Relaxed crystal structures

KCrOF4 (I4), relaxed in r2SCAN+U:
{"group": "I4", "cell": {"a": 5.873, "c": 7.969}, "sites": [["Cr", "2a", 0, 0, 0], ["O", "2a", 0, 0, 0.1932], ["K", "2a", 0, 0, 0.5396], ["F", "8c", 0.2323, 0.1741, 0.9305]]}

KCrOCl4 (I4), relaxed in r2SCAN+U:
{"group": "I4", "cell": {"a": 6.989, "c": 7.895}, "sites": [["Cr", "2a", 0, 0, 0], ["O", "2a", 0, 0, 0.1951], ["K", "2a", 0, 0, 0.5516], ["Cl", "8c", 0.2779, 0.1297, 0.915]]}

K3Cr2O4F4 (C2), relaxed in r2SCAN+U:
{"group": "C2", "cell": {"a": 6.544, "b": 12.18, "c": 6.613, "beta": 116.03}, "sites": [["Cr", "2a", 0, 0, 0], ["Cr", "2a", 0, 0.5752, 0], ["K", "2a", 0, 0.2888, 0], ["K", "2b", 0, 0.5044, 0.5], ["K", "2b", 0, 0.7885, 0.5], ["O", "4c", 0.2844, -0.0092, -0.0348], ["O", "4c", 0.5646, 0.1502, 0.2192], ["F", "4c", 0.1287, 0.1138, 0.2223], ["F", "4c", 0.1324, 0.8941, 0.2375]]}

K3CrO4 (C2), relaxed in r2SCAN+U:
{"group": "C2", "cell": {"a": 9.68, "b": 6.354, "c": 6.313, "beta": 129.27}, "sites": [["K", "2a", 0, 0, 0], ["K", "4c", 0.2489, 0.5354, 0.2571], ["Cr", "2b", 0, 0.5641, 0.5], ["O", "4c", 0.0806, 0.7233, 0.7748], ["O", "4c", 0.1578, 0.4084, 0.5403]]}

Tl3CrO4 (Imm2), relaxed in r2SCAN+U:
{"group": "Imm2", "cell": {"a": 5.845, "b": 8.257, "c": 6.399}, "sites": [["Tl", "2a", 0, 0, 0], ["Tl", "4d", 0, 0.234, 0.4823], ["Cr", "2b", 0, 0.5, 0.9647], ["O", "4c", 0.2508, 0, 0.3224], ["O", "4d", 0, 0.3272, 0.1067]]}

K3CrO4 (Fmm2), relaxed in r2SCAN+U:
{"group": "Fmm2", "cell": {"a": 8.024, "b": 10.094, "c": 6.81}, "sites": [["K", "4a", 0, 0, 0], ["K", "8b", 0.25, 0.25, 0.1559], ["Cr", "4a", 0, 0, 0.4997], ["O", "8c", 0, 0.1479, 0.3751], ["O", "8d", 0.1714, 0, 0.6464]]}

CrTaOF5 (P1), relaxed in r2SCAN+U:
{"group": "P1", "cell": {"a": 5.665, "b": 5.697, "c": 5.496, "alpha": 62.31, "beta": 60.96, "gamma": 58.7}, "sites": [["Cr", "1a", 0, 0, 0], ["Ta", "1a", 0.5242, 0.4769, 0.4778], ["O", "1a", 0.7746, 0.246, 0.2532], ["F", "1a", 0.2251, 0.7495, 0.7424], ["F", "1a", 0.3167, 0.7704, 0.2001], ["F", "1a", 0.6774, 0.2336, 0.8033], ["F", "1a", 0.2285, 0.3174, 0.6686], ["F", "1a", 0.7519, 0.6996, 0.3428]]}

CrTaOCl5 (P1), relaxed in r2SCAN+U:
{"group": "P1", "cell": {"a": 6.807, "b": 6.719, "c": 6.24, "alpha": 58.77, "beta": 55.01, "gamma": 52.41}, "sites": [["Cr", "1a", 0, 0, 0], ["Ta", "1a", 0.5635, 0.4367, 0.448], ["O", "1a", 0.7747, 0.1744, 0.2967], ["Cl", "1a", 0.2542, 0.8783, 0.5915], ["Cl", "1a", 0.4306, 0.7436, 0.0637], ["Cl", "1a", 0.6025, 0.2315, 0.8838], ["Cl", "1a", 0.1612, 0.402, 0.6777], ["Cl", "1a", 0.8962, 0.5647, 0.2648]]}

CrZrOF5 (P1), relaxed in r2SCAN+U:
{"group": "P1", "cell": {"a": 5.562, "b": 5.539, "c": 5.557, "alpha": 59.19, "beta": 58.52, "gamma": 58.4}, "sites": [["Cr", "1a", 0, 0, 0], ["Zr", "1a", 0.5251, 0.4704, 0.4786], ["O", "1a", 0.764, 0.1809, 0.2916], ["F", "1a", 0.249, 0.8116, 0.689], ["F", "1a", 0.3235, 0.7701, 0.1582], ["F", "1a", 0.6859, 0.2283, 0.8279], ["F", "1a", 0.168, 0.3176, 0.7395], ["F", "1a", 0.8388, 0.6793, 0.2467]]}

CrNbOF5 (P1), relaxed in r2SCAN+U:
{"group": "P1", "cell": {"a": 5.532, "b": 5.62, "c": 5.384, "alpha": 63.14, "beta": 61.37, "gamma": 59.9}, "sites": [["Cr", "1a", 0, 0, 0], ["Nb", "1a", 0.5256, 0.4775, 0.4783], ["O", "1a", 0.7992, 0.254, 0.2501], ["F", "1a", 0.1892, 0.7432, 0.7526], ["F", "1a", 0.3312, 0.7648, 0.1812], ["F", "1a", 0.66, 0.239, 0.8231], ["F", "1a", 0.2368, 0.3022, 0.64], ["F", "1a", 0.7329, 0.7208, 0.3694]]}
